Relaxed structures from a DFT study of interstitial B inside the layer in free-standing monolayer 2H-MoS2

They can include metastable forms and reference structures, such as a clean host or a free molecule. Learned potentials proposed many of the starting structures, and made any amorphous part.

A slab (BMo36S72, charge +1), relaxed in HSE06:
109
Lattice="18.902 0 0 -9.451 16.3696 0 0 0 19" pbc="T T F"
S 15.772 1.786 7.848
S 7.858 15.494 7.847
S 0.203 1.936 7.877
S -1.523 4.615 7.916
S 4.482 15.319 7.867
S -7.791 15.471 7.916
S 3.246 1.846 7.972
S 6.335 1.825 7.999
S 9.442 1.807 7.993
S 12.573 1.783 7.967
S 11.03 4.542 7.975
S 14.187 4.531 7.951
S 1.646 4.616 7.972
S 4.77 4.572 7.997
S 7.895 4.554 7.994
S -3.146 7.271 7.978
S 0.017 7.301 7.985
S 3.174 7.301 7.999
S 6.317 7.288 7.994
S 9.46 7.28 7.981
S 12.606 7.273 7.972
S -4.73 10 7.986
S -1.589 9.997 7.998
S 1.552 9.991 8.004
S 4.711 10.001 7.993
S 7.873 10.009 7.975
S 11.027 10.008 7.972
S -6.301 12.738 7.978
S -3.163 12.723 7.998
S -0.042 12.708 8.006
S 3.072 12.671 7.996
S 6.256 12.725 7.967
S 9.442 12.749 7.951
S -1.597 15.446 8.004
S 1.484 15.423 7.996
S -4.694 15.462 7.985
B 17.028 0.737 8.759
Mo 0.129 0.082 9.428
Mo -1.44 2.799 9.428
Mo 5.955 16.169 9.439
Mo 3.186 0.015 9.516
Mo 4.776 2.75 9.544
Mo 7.897 2.737 9.548
Mo 11.03 2.717 9.522
Mo 14.178 2.697 9.48
Mo 1.673 2.784 9.502
Mo -3.125 5.427 9.5
Mo 12.62 5.444 9.51
Mo 0.031 5.479 9.516
Mo 3.195 5.489 9.544
Mo 6.333 5.475 9.547
Mo 9.471 5.463 9.533
Mo -1.576 8.174 9.537
Mo 4.744 8.199 9.548
Mo 7.892 8.199 9.533
Mo 11.032 8.188 9.524
Mo 14.175 8.173 9.526
Mo -3.167 10.903 9.546
Mo 6.293 10.921 9.522
Mo 9.449 10.935 9.51
Mo 12.591 10.917 9.526
Mo -4.735 13.646 9.537
Mo 4.642 13.599 9.524
Mo -7.889 13.678 9.5
Mo 7.85 13.658 9.48
Mo 3.072 16.318 9.524
Mo 6.304 0.004 9.552
Mo 1.58 8.185 9.551
Mo -0.024 10.895 9.558
Mo 3.124 10.885 9.554
Mo -1.603 13.629 9.558
Mo 1.522 13.61 9.556
Mo -0.037 16.36 9.554
S 15.799 1.753 10.923
S 7.843 15.533 10.923
S 12.62 1.809 11.048
S 0.086 1.868 11.017
S 14.199 4.496 11.041
S 6.302 12.752 11.048
S 9.418 12.777 11.041
S 3.2 1.837 11.075
S 6.329 1.829 11.101
S 9.465 1.824 11.094
S -1.543 4.529 11.052
S 11.052 4.541 11.068
S 1.616 4.58 11.075
S 4.764 4.569 11.097
S 7.908 4.562 11.093
S -3.153 7.239 11.065
S 0.002 7.269 11.088
S 3.174 7.294 11.101
S 6.33 7.295 11.093
S 9.468 7.285 11.08
S 12.606 7.258 11.069
S -4.747 9.991 11.081
S -1.601 9.981 11.098
S 1.556 9.986 11.109
S 4.737 10.013 11.094
S 7.884 10.029 11.068
S 11.014 10.016 11.069
S -6.334 12.747 11.065
S -3.182 12.72 11.098
S -0.039 12.709 11.113
S 3.102 12.691 11.101
S 1.516 15.439 11.101
S -7.875 15.497 11.052
S -4.73 15.465 11.089
S -1.6 15.451 11.109
S 4.593 15.384 11.153

A slab (BMo36S72, net moment 1 μB), relaxed in HSE06:
109
Lattice="18.902 0 0 -9.451 16.3696 0 0 0 19" pbc="T T F"
S -0.031 1.771 7.915
S 15.614 1.899 7.897
S 1.56 4.539 7.938
S -1.61 4.657 7.879
S 6.3 12.748 7.938
S -7.658 15.334 7.862
S 4.613 15.434 7.879
S 7.901 15.511 7.914
S 3.164 1.787 7.955
S 6.305 1.809 7.966
S 9.424 1.822 7.967
S 12.535 1.833 7.951
S 4.718 4.541 7.953
S 7.861 4.552 7.964
S 10.996 4.564 7.966
S 14.131 4.597 7.951
S -3.166 7.312 7.957
S -0.002 7.293 7.953
S 3.145 7.275 7.951
S 6.293 7.279 7.955
S 9.439 7.285 7.964
S 12.584 7.296 7.967
S -4.708 9.998 7.972
S -1.567 10.005 7.967
S 1.574 10.004 7.958
S 4.722 10.007 7.95
S 7.877 10.012 7.953
S 11.036 10.004 7.966
S -6.233 12.679 7.969
S -3.118 12.712 7.975
S 0.002 12.723 7.967
S 3.134 12.724 7.953
S 9.485 12.735 7.954
S -4.646 15.427 7.97
S -1.562 15.447 7.972
S 1.535 15.455 7.957
B 17.542 0.784 8.99
Mo -1.652 2.89 9.431
Mo 6.122 16.355 9.43
Mo 9.44 0.001 9.52
Mo 1.567 2.711 9.474
Mo 4.721 2.718 9.5
Mo 7.859 2.735 9.516
Mo 10.988 2.741 9.511
Mo 14.104 2.77 9.485
Mo 3.134 5.45 9.49
Mo -3.17 5.496 9.493
Mo -0.022 5.463 9.484
Mo 6.285 5.461 9.505
Mo 9.427 5.469 9.514
Mo 12.571 5.482 9.511
Mo -1.576 8.19 9.51
Mo 1.576 8.185 9.503
Mo 4.72 8.187 9.499
Mo 7.864 8.195 9.504
Mo 11.012 8.195 9.516
Mo 14.17 8.193 9.52
Mo -6.277 10.888 9.524
Mo -3.132 10.902 9.527
Mo 0.009 10.907 9.517
Mo 3.15 10.911 9.502
Mo 6.298 10.929 9.49
Mo 9.457 10.921 9.5
Mo -7.793 13.601 9.507
Mo -4.677 13.613 9.527
Mo -1.557 13.63 9.527
Mo 1.569 13.638 9.51
Mo 4.708 13.656 9.483
Mo 7.887 13.656 9.473
Mo -9.123 16.18 9.455
Mo -6.225 16.316 9.508
Mo -3.117 16.361 9.524
Mo 3.106 16.366 9.492
S -0.042 1.775 10.935
S 7.892 15.518 10.933
S 3.136 1.809 11.03
S 12.565 1.828 11.044
S 15.692 1.853 10.994
S 1.554 4.52 11.024
S 4.704 4.543 11.043
S 14.15 4.573 11.044
S 0.003 7.268 11.046
S 3.147 7.265 11.045
S 4.732 10.011 11.044
S 7.868 10.023 11.043
S 3.158 12.732 11.046
S 9.452 12.748 11.03
S 6.313 12.763 11.023
S 6.291 1.823 11.063
S 9.43 1.827 11.067
S -1.601 4.59 11.062
S 7.853 4.558 11.061
S 11 4.562 11.061
S -3.156 7.287 11.06
S 6.288 7.282 11.051
S 9.429 7.289 11.06
S 12.583 7.289 11.067
S -4.71 9.991 11.078
S -1.558 9.993 11.071
S 1.587 9.997 11.058
S 11.017 10.009 11.063
S -6.252 12.689 11.075
S -3.117 12.712 11.083
S 0.017 12.721 11.071
S -7.729 15.374 11.138
S -4.665 15.438 11.075
S -1.557 15.452 11.078
S 1.562 15.458 11.06
S 4.675 15.46 11.062

A slab (BMo36S72, net moment 1 μB), relaxed in HSE06:
109
Lattice="18.902 0 0 -9.451 16.3696 0 0 0 19" pbc="T T F"
S 0.023 2.308 7.6
S 7.934 15.618 7.981
S 3.174 1.782 8.119
S 15.69 1.848 8.095
S 1.602 4.638 8.103
S 4.743 4.559 8.146
S -1.625 4.655 8.115
B 18.277 0.81 8.179
S 6.313 1.808 8.158
S 9.449 1.82 8.17
S 12.58 1.824 8.152
S 7.883 4.556 8.181
S 11.019 4.561 8.189
S 14.151 4.578 8.167
S -3.169 7.311 8.192
S -0.006 7.322 8.159
S 3.162 7.307 8.17
S 6.313 7.289 8.2
S 9.454 7.288 8.223
S 12.592 7.292 8.22
S -4.736 10.008 8.233
S -1.584 10.017 8.201
S 1.578 10.017 8.188
S 4.738 10.008 8.206
S -3.158 12.721 8.212
S -0.003 12.727 8.187
S 3.158 12.724 8.189
S 6.336 12.725 8.239
S -4.723 15.428 8.194
S -1.574 15.447 8.176
S 4.723 15.437 8.16
S 1.57 15.451 8.165
S 7.891 10.009 8.253
S 11.023 10.006 8.259
S -6.309 12.709 8.256
S 9.452 12.72 8.303
S -7.888 15.395 8.276
Mo -1.57 2.765 9.565
Mo 1.561 2.752 9.569
Mo 3.16 -0.002 9.727
Mo 9.453 0 9.717
Mo 12.601 0.004 9.699
Mo 15.764 0.008 9.67
Mo 4.72 2.728 9.679
Mo 7.873 2.727 9.717
Mo 11.023 2.729 9.719
Mo 14.167 2.737 9.687
Mo -3.16 5.474 9.714
Mo -0.004 5.479 9.668
Mo 3.155 5.466 9.688
Mo 6.298 5.453 9.723
Mo 9.448 5.453 9.747
Mo 12.596 5.457 9.744
Mo -1.575 8.192 9.737
Mo 1.575 8.19 9.723
Mo 4.723 8.182 9.742
Mo 0.002 10.915 9.742
Mo 3.15 10.911 9.744
Mo -1.57 13.64 9.74
Mo 1.576 13.641 9.726
Mo 4.725 13.64 9.738
Mo -3.145 16.366 9.72
Mo -4.725 8.184 9.769
Mo 7.873 8.176 9.775
Mo 11.027 8.176 9.786
Mo -6.291 10.897 9.805
Mo -3.145 10.911 9.767
Mo 6.289 10.898 9.784
Mo 9.459 10.893 9.826
Mo -7.848 13.61 9.837
Mo -4.716 13.63 9.773
Mo 7.854 13.566 9.881
Mo 9.424 16.188 9.889
S 0.001 1.837 11.128
S 15.8 1.844 11.177
S 3.102 1.861 11.195
S -1.56 4.514 11.198
S 1.563 4.512 11.184
S 4.708 4.531 11.244
S 4.735 15.491 11.237
S 6.281 1.826 11.25
S 9.448 1.817 11.265
S 12.613 1.818 11.25
S 7.862 4.533 11.277
S 11.025 4.531 11.286
S 14.185 4.529 11.266
S -3.135 7.262 11.292
S 0.005 7.257 11.261
S 3.139 7.255 11.268
S 6.284 7.252 11.296
S 9.444 7.251 11.319
S 12.609 7.254 11.317
S -4.702 9.988 11.332
S -1.56 9.998 11.299
S 1.575 9.997 11.286
S 4.702 9.983 11.308
S 7.856 9.978 11.342
S -3.127 12.736 11.31
S 0.009 12.738 11.285
S 3.144 12.74 11.283
S -4.71 15.482 11.283
S -1.568 15.47 11.273
S 1.585 15.469 11.26
S 11.041 9.974 11.358
S -6.255 12.71 11.36
S 6.236 12.693 11.357
S 9.471 12.694 11.4
S -7.775 15.449 11.38
S 7.767 15.411 11.351

A slab (BMo36S72, charge +1), relaxed in HSE06:
109
Lattice="18.902 0 0 -9.451 16.3696 0 0 0 19" pbc="T T F"
S -0.027 2.263 7.58
S 3.165 1.771 8.123
S 12.576 1.83 8.149
S 15.683 1.843 8.106
S -1.63 4.646 8.115
S 1.591 4.62 8.093
S 4.739 4.552 8.125
S -0.01 7.319 8.144
S 3.157 7.303 8.143
S 7.897 15.531 8.091
S 6.309 1.805 8.15
S 9.446 1.822 8.161
S 7.881 4.553 8.16
S 11.017 4.562 8.174
S 14.147 4.579 8.16
S -3.17 7.31 8.183
S 6.31 7.286 8.164
S 9.457 7.286 8.192
S 12.593 7.294 8.203
S -4.733 10.012 8.223
S -1.585 10.021 8.191
S 1.575 10.022 8.167
S 4.734 10.012 8.167
S 7.895 10.006 8.197
S 11.033 10.008 8.233
S -3.159 12.728 8.213
S -0.003 12.735 8.18
S 3.159 12.738 8.166
S 6.33 12.735 8.188
S -4.725 15.431 8.203
S -1.576 15.45 8.174
S 1.568 15.46 8.159
S 4.72 15.462 8.155
B 18.363 0.784 8.302
S -6.304 12.718 8.255
S 9.489 12.724 8.257
S -7.887 15.402 8.306
Mo 1.549 2.738 9.569
Mo -1.573 2.755 9.571
Mo 6.308 0 9.721
Mo 9.451 0.005 9.712
Mo 12.596 0.011 9.698
Mo 15.746 0.018 9.695
Mo 4.717 2.729 9.67
Mo 7.869 2.732 9.705
Mo 11.017 2.735 9.712
Mo 14.159 2.744 9.688
Mo -0.006 5.477 9.659
Mo 3.153 5.464 9.665
Mo 6.296 5.456 9.697
Mo 9.443 5.458 9.726
Mo 12.59 5.463 9.732
Mo 15.737 5.474 9.708
Mo -1.574 8.194 9.725
Mo 1.577 8.192 9.701
Mo 4.726 8.187 9.707
Mo 7.872 8.181 9.734
Mo 0.006 10.919 9.729
Mo 3.157 10.919 9.714
Mo 6.303 10.908 9.727
Mo -1.568 13.644 9.738
Mo 1.582 13.648 9.715
Mo 4.736 13.65 9.712
Mo -6.286 16.366 9.746
Mo -4.728 8.187 9.757
Mo 11.021 8.181 9.762
Mo -6.293 10.9 9.793
Mo -3.145 10.913 9.762
Mo 9.449 10.901 9.778
Mo -7.852 13.603 9.841
Mo -4.716 13.633 9.779
Mo 7.882 13.641 9.763
Mo 9.444 16.171 9.965
S 6.281 1.835 11.245
S 12.602 1.827 11.249
S 0.003 1.852 11.16
S 3.103 1.874 11.197
S 15.784 1.859 11.19
S -1.562 4.518 11.194
S 1.566 4.513 11.17
S 4.708 4.54 11.226
S 0.011 7.261 11.246
S 3.146 7.26 11.24
S 4.72 15.485 11.24
S 9.441 1.825 11.258
S 7.857 4.544 11.258
S 11.014 4.542 11.273
S 14.175 4.541 11.262
S -3.137 7.266 11.282
S 6.284 7.261 11.262
S 9.434 7.261 11.291
S 12.599 7.263 11.302
S -4.705 9.988 11.323
S -1.554 9.999 11.289
S 1.587 10 11.263
S 4.72 9.997 11.265
S 7.852 9.986 11.297
S 11.02 9.983 11.329
S -3.122 12.734 11.311
S 0.019 12.738 11.276
S 3.16 12.741 11.261
S 6.293 12.72 11.277
S 9.42 12.707 11.343
S -4.696 15.483 11.295
S -1.564 15.474 11.273
S 1.58 15.471 11.257
S -6.257 12.699 11.361
S -7.747 15.435 11.42
S 7.745 15.408 11.368

A slab (BMo36S72, charge -1), relaxed in HSE06:
109
Lattice="18.902 0 0 -9.451 16.3696 0 0 0 19" pbc="T T F"
S -1.577 4.687 7.88
S -3.159 7.316 7.948
S 0.005 7.316 7.948
S -4.722 10.005 7.946
S -1.578 10.015 7.944
S 1.566 10.005 7.945
S -6.27 12.703 7.948
S -3.141 12.724 7.944
S -0.014 12.723 7.944
S 3.114 12.703 7.947
S -7.755 15.388 7.88
S -4.688 15.444 7.948
S 1.532 15.443 7.947
S 4.598 15.386 7.88
S -1.578 15.451 7.946
S -0.005 1.815 8.005
S 3.155 1.806 7.959
S 6.302 1.816 7.95
S 9.445 1.816 7.95
S 12.592 1.806 7.959
S 15.754 1.814 8.005
S 4.721 4.544 7.954
S 7.874 4.546 7.95
S 11.027 4.544 7.954
S 1.567 4.557 7.959
S 14.181 4.557 7.959
S 3.149 7.278 7.95
S 6.299 7.273 7.95
S 9.448 7.273 7.95
S 12.598 7.278 7.95
S 4.72 9.999 7.95
S 7.873 10.005 7.954
S 11.026 9.999 7.95
S 6.285 12.73 7.959
S 9.462 12.731 7.959
S 7.873 15.464 8.005
B 17.322 0.906 9.506
Mo 1.586 2.734 9.5
Mo 4.73 2.721 9.498
Mo 7.874 2.728 9.498
Mo 11.018 2.721 9.498
Mo 14.162 2.734 9.5
Mo -1.576 2.992 9.502
Mo -3.143 5.514 9.499
Mo -0.011 5.514 9.5
Mo 3.147 5.463 9.498
Mo 6.299 5.455 9.497
Mo 9.448 5.455 9.497
Mo 12.601 5.463 9.498
Mo -4.733 8.201 9.498
Mo -1.578 8.214 9.498
Mo 1.577 8.201 9.498
Mo 4.724 8.183 9.498
Mo 7.873 8.183 9.497
Mo 11.023 8.183 9.498
Mo -6.29 10.898 9.498
Mo -3.148 10.914 9.498
Mo -0.008 10.914 9.498
Mo 3.134 10.898 9.498
Mo 6.29 10.909 9.498
Mo 9.456 10.909 9.498
Mo -7.822 13.619 9.499
Mo -4.701 13.624 9.498
Mo -1.578 13.634 9.498
Mo 1.546 13.624 9.498
Mo 4.666 13.618 9.499
Mo 7.873 13.626 9.5
Mo -9.222 16.236 9.502
Mo 6.065 16.233 9.502
Mo -6.257 16.331 9.5
Mo 3.101 16.329 9.499
Mo -3.135 16.363 9.498
Mo -0.021 16.363 9.498
S -0.004 1.816 10.999
S 3.157 1.807 11.04
S 6.303 1.816 11.046
S 9.444 1.816 11.046
S 12.591 1.806 11.039
S 15.752 1.815 10.997
S 4.721 4.545 11.042
S 7.874 4.547 11.044
S 11.026 4.544 11.041
S 1.568 4.558 11.04
S 14.18 4.558 11.039
S -3.16 7.317 11.049
S 0.005 7.317 11.049
S 3.15 7.278 11.046
S 6.3 7.273 11.044
S 9.448 7.273 11.044
S 12.597 7.278 11.045
S 4.72 9.999 11.045
S 7.873 10.005 11.042
S 11.027 9.998 11.046
S -6.269 12.703 11.049
S 3.113 12.702 11.049
S 6.284 12.729 11.039
S 9.462 12.729 11.039
S -4.687 15.443 11.049
S 1.531 15.443 11.049
S 7.873 15.462 10.997
S -1.577 4.69 11.12
S -4.722 10.005 11.05
S -1.578 10.016 11.052
S 1.566 10.005 11.05
S -3.141 12.723 11.052
S -0.015 12.723 11.052
S -7.753 15.387 11.12
S 4.596 15.385 11.12
S -1.578 15.451 11.05

A slab (BMo36S72, charge -1, net moment 2 μB), relaxed in HSE06:
109
Lattice="18.902 0 0 -9.451 16.3696 0 0 0 19" pbc="T T F"
S -0.027 2.269 7.614
S 7.931 15.636 7.907
S 15.649 1.876 8.01
S 1.589 4.628 8.037
S -1.636 4.699 8.028
S 3.158 1.77 8.067
S 6.305 1.807 8.097
S 9.44 1.826 8.106
S 12.565 1.837 8.083
S 4.733 4.554 8.088
S 7.875 4.56 8.121
S 11.01 4.573 8.129
S 14.14 4.607 8.101
S -3.172 7.333 8.13
S -0.005 7.332 8.096
S 3.158 7.306 8.107
S 6.31 7.292 8.141
S -1.578 10.024 8.14
S 1.582 10.021 8.125
S 4.739 10.011 8.146
S 0.003 12.729 8.122
S 3.163 12.729 8.122
S -4.714 15.421 8.143
S -1.57 15.448 8.113
S 4.719 15.445 8.083
S 1.568 15.455 8.095
S 9.45 7.296 8.168
S 12.588 7.307 8.164
S -4.727 10.013 8.179
S 7.894 10.017 8.201
S 11.028 10.014 8.211
S -6.282 12.695 8.206
S -3.146 12.72 8.154
S 6.348 12.728 8.182
S -7.841 15.346 8.195
B 18.186 0.818 8.293
S 9.473 12.728 8.263
Mo -1.619 2.83 9.481
Mo 1.555 2.752 9.513
Mo 12.598 0.01 9.625
Mo 15.742 0.035 9.587
Mo 4.712 2.721 9.621
Mo 14.149 2.763 9.611
Mo -3.166 5.5 9.647
Mo -0.014 5.488 9.602
Mo 3.143 5.465 9.624
Mo 9.454 0.004 9.651
Mo 7.865 2.73 9.654
Mo 11.012 2.736 9.654
Mo 6.29 5.454 9.663
Mo 9.44 5.458 9.688
Mo 12.589 5.471 9.683
Mo -4.722 8.194 9.713
Mo -1.572 8.203 9.675
Mo 1.576 8.196 9.66
Mo 4.718 8.183 9.681
Mo 7.869 8.18 9.719
Mo 11.025 8.183 9.733
Mo -3.133 10.913 9.712
Mo 0.01 10.92 9.68
Mo 3.152 10.916 9.68
Mo 6.285 10.899 9.727
Mo -4.695 13.621 9.723
Mo -1.559 13.642 9.679
Mo 1.581 13.646 9.658
Mo 4.727 13.65 9.67
Mo -6.282 16.349 9.68
Mo -3.135 16.366 9.66
Mo -6.275 10.892 9.757
Mo 9.464 10.896 9.777
Mo -7.798 13.593 9.799
Mo 7.857 13.563 9.834
Mo 9.515 16.042 9.85
S -0.036 1.795 11.004
S 3.09 1.856 11.136
S 15.777 1.853 11.095
S -1.572 4.537 11.14
S 1.548 4.509 11.119
S 6.277 1.826 11.19
S 9.443 1.82 11.2
S 12.608 1.827 11.178
S 4.696 4.529 11.18
S 7.854 4.535 11.216
S 11.018 4.537 11.223
S 14.179 4.546 11.199
S -3.133 7.275 11.233
S 0.007 7.262 11.196
S 3.133 7.253 11.205
S 6.276 7.253 11.235
S -1.548 10.003 11.241
S 1.58 10.002 11.223
S 4.697 9.984 11.247
S 0.022 12.743 11.221
S 3.149 12.75 11.214
S -4.689 15.479 11.228
S -1.557 15.472 11.211
S 1.59 15.476 11.19
S 4.738 15.507 11.16
S 9.438 7.255 11.262
S 12.608 7.261 11.26
S -4.686 9.988 11.282
S 7.852 9.983 11.286
S 11.044 9.975 11.307
S -6.218 12.693 11.322
S -3.105 12.735 11.257
S 6.227 12.698 11.3
S 9.481 12.695 11.348
S 7.749 15.421 11.282
S -7.706 15.416 11.386

A slab (BMo36S72, charge +1), relaxed in rev-vdW-DF2:
109
Lattice="19.0201 0 0 -9.5101 16.4719 0 0 0 19" pbc="T T F"
S 0 2.481 7.466
S 3.203 1.792 8.234
S 15.817 1.792 8.235
S -1.637 4.719 8.237
S 1.637 4.719 8.237
S 6.358 1.823 8.286
S 9.51 1.829 8.305
S 12.662 1.823 8.287
S 4.778 4.602 8.278
S 7.934 4.586 8.313
S 11.087 4.586 8.313
S 14.242 4.602 8.279
S 6.351 7.339 8.34
S 9.51 7.332 8.349
S 12.67 7.339 8.34
S -3.188 7.37 8.318
S 0 7.389 8.294
S 3.188 7.37 8.317
S -1.59 10.089 8.341
S 1.59 10.089 8.341
S -3.175 12.805 8.346
S 0 12.811 8.339
S 3.176 12.805 8.346
S -4.753 15.527 8.318
S -1.582 15.545 8.315
S 1.582 15.545 8.315
S 4.753 15.527 8.319
S -4.764 10.074 8.357
S 4.764 10.075 8.357
S 7.931 10.065 8.376
S 11.089 10.065 8.376
S -6.347 12.788 8.37
S 6.347 12.788 8.37
S 9.51 12.785 8.399
S -7.93 15.487 8.357
S 7.93 15.488 8.357
B -0.001 1.177 8.503
Mo -1.556 2.77 9.678
Mo 1.556 2.769 9.678
Mo 4.75 2.75 9.821
Mo 14.27 2.75 9.821
Mo 0 5.53 9.815
Mo 6.34 0.002 9.87
Mo 9.51 0.003 9.879
Mo 12.68 0.002 9.871
Mo 7.924 2.747 9.87
Mo 11.096 2.747 9.87
Mo 3.187 5.512 9.851
Mo 6.343 5.489 9.881
Mo 9.51 5.488 9.896
Mo 12.677 5.489 9.881
Mo 15.833 5.512 9.852
Mo -1.586 8.248 9.892
Mo 1.586 8.249 9.892
Mo 4.759 8.239 9.913
Mo 7.926 8.228 9.928
Mo 11.094 8.228 9.928
Mo 14.261 8.239 9.913
Mo -3.171 10.983 9.922
Mo 0 10.988 9.913
Mo 3.171 10.983 9.922
Mo 6.338 10.968 9.943
Mo 12.683 10.968 9.942
Mo -4.754 13.719 9.917
Mo -1.586 13.73 9.903
Mo 1.586 13.73 9.903
Mo 4.754 13.719 9.918
Mo -6.343 16.462 9.867
Mo 6.343 16.462 9.868
Mo 9.51 10.963 9.958
Mo 7.91 13.697 9.96
Mo 11.11 13.696 9.96
Mo 9.51 16.324 10.009
S 0 1.882 11.31
S 3.103 1.879 11.336
S 15.917 1.879 11.337
S -1.569 4.534 11.343
S 1.569 4.533 11.343
S 6.315 1.842 11.42
S 9.51 1.836 11.442
S 12.705 1.842 11.42
S 4.744 4.554 11.421
S 14.276 4.554 11.422
S 0 7.304 11.441
S -4.751 15.581 11.449
S 4.751 15.581 11.449
S 7.919 4.563 11.453
S 11.101 4.564 11.453
S -3.162 7.304 11.458
S 3.163 7.304 11.458
S 6.334 7.297 11.478
S 9.51 7.298 11.488
S 12.686 7.297 11.478
S 7.918 10.042 11.515
S 11.102 10.042 11.515
S -4.744 10.053 11.498
S -1.581 10.063 11.48
S 1.581 10.062 11.48
S 4.744 10.053 11.498
S -6.314 12.793 11.514
S -3.162 12.82 11.485
S 0 12.823 11.476
S 3.162 12.82 11.485
S 6.314 12.793 11.514
S 9.51 12.792 11.529
S -7.841 15.535 11.534
S 7.841 15.535 11.534
S -1.588 15.575 11.452
S 1.588 15.575 11.453

A slab (BMo36S72, net moment 1 μB), relaxed in r2SCAN+rVV10:
109
Lattice="19.0338 0 0 -9.5169 16.4837 0 0 0 19" pbc="T T F"
S 0.021 2.302 7.592
S 7.985 15.721 7.994
S 3.193 1.798 8.124
S 15.8 1.863 8.096
S 4.775 4.591 8.147
S -1.635 4.683 8.115
S 1.614 4.669 8.103
B 18.415 0.803 8.181
S 6.355 1.823 8.16
S 9.514 1.835 8.171
S 12.668 1.838 8.154
S 7.937 4.589 8.181
S 11.095 4.595 8.188
S 14.25 4.612 8.165
S 6.357 7.342 8.196
S 9.519 7.34 8.219
S 12.679 7.345 8.216
S -3.191 7.364 8.189
S -0.006 7.373 8.157
S 3.184 7.359 8.168
S -4.769 10.081 8.23
S -1.595 10.09 8.199
S 1.589 10.09 8.186
S 4.77 10.082 8.202
S 7.945 10.081 8.246
S -3.181 12.814 8.212
S -0.003 12.819 8.187
S 3.181 12.817 8.189
S 6.378 12.821 8.233
S -4.757 15.54 8.197
S 4.755 15.549 8.161
S -1.586 15.558 8.178
S 1.581 15.562 8.167
S 11.1 10.079 8.254
S -6.356 12.804 8.255
S 9.517 12.814 8.296
S -7.941 15.513 8.281
Mo -1.579 2.781 9.573
Mo 1.573 2.776 9.583
Mo 3.182 0.001 9.741
Mo 6.35 -0.001 9.731
Mo 9.518 0.002 9.727
Mo 12.688 0.006 9.709
Mo 15.871 0.009 9.682
Mo 4.753 2.75 9.691
Mo 7.927 2.749 9.726
Mo 11.1 2.751 9.728
Mo 14.266 2.76 9.695
Mo -3.183 5.514 9.719
Mo -0.004 5.518 9.675
Mo 3.177 5.507 9.696
Mo 6.342 5.494 9.73
Mo 12.684 5.499 9.749
Mo 4.757 8.243 9.747
Mo -1.586 8.252 9.742
Mo 1.586 8.25 9.729
Mo 0.002 10.993 9.749
Mo -1.582 13.737 9.749
Mo 1.587 13.738 9.735
Mo 4.761 13.736 9.747
Mo 9.513 5.494 9.754
Mo -4.759 8.244 9.773
Mo 7.928 8.236 9.778
Mo 11.103 8.237 9.79
Mo -6.337 10.977 9.809
Mo -3.168 10.99 9.774
Mo 3.172 10.99 9.75
Mo 6.334 10.978 9.785
Mo 9.522 10.974 9.827
Mo -7.909 13.708 9.844
Mo -4.751 13.728 9.782
Mo 7.908 13.673 9.877
Mo 9.489 16.304 9.906
S 0.002 1.852 11.145
S 3.125 1.876 11.217
S 15.91 1.86 11.195
S -1.572 4.547 11.213
S 1.575 4.55 11.203
S 6.325 1.842 11.27
S 9.514 1.833 11.282
S 12.702 1.834 11.267
S 4.741 4.568 11.261
S 7.917 4.569 11.293
S 11.101 4.567 11.301
S 14.284 4.565 11.28
S -3.158 7.315 11.305
S 0.005 7.31 11.274
S 3.162 7.31 11.282
S 6.328 7.307 11.309
S 9.509 7.307 11.331
S 12.696 7.309 11.329
S -4.737 10.061 11.345
S -1.572 10.07 11.313
S 1.586 10.069 11.3
S 4.738 10.057 11.319
S -3.151 12.826 11.326
S 0.009 12.828 11.301
S 3.167 12.83 11.299
S -4.743 15.591 11.304
S -1.579 15.58 11.291
S 1.595 15.579 11.278
S 4.765 15.599 11.257
S 11.114 10.048 11.369
S 7.911 10.051 11.353
S -6.304 12.801 11.374
S 6.289 12.786 11.366
S 9.528 12.788 11.408
S 7.82 15.523 11.366
S -7.831 15.556 11.402
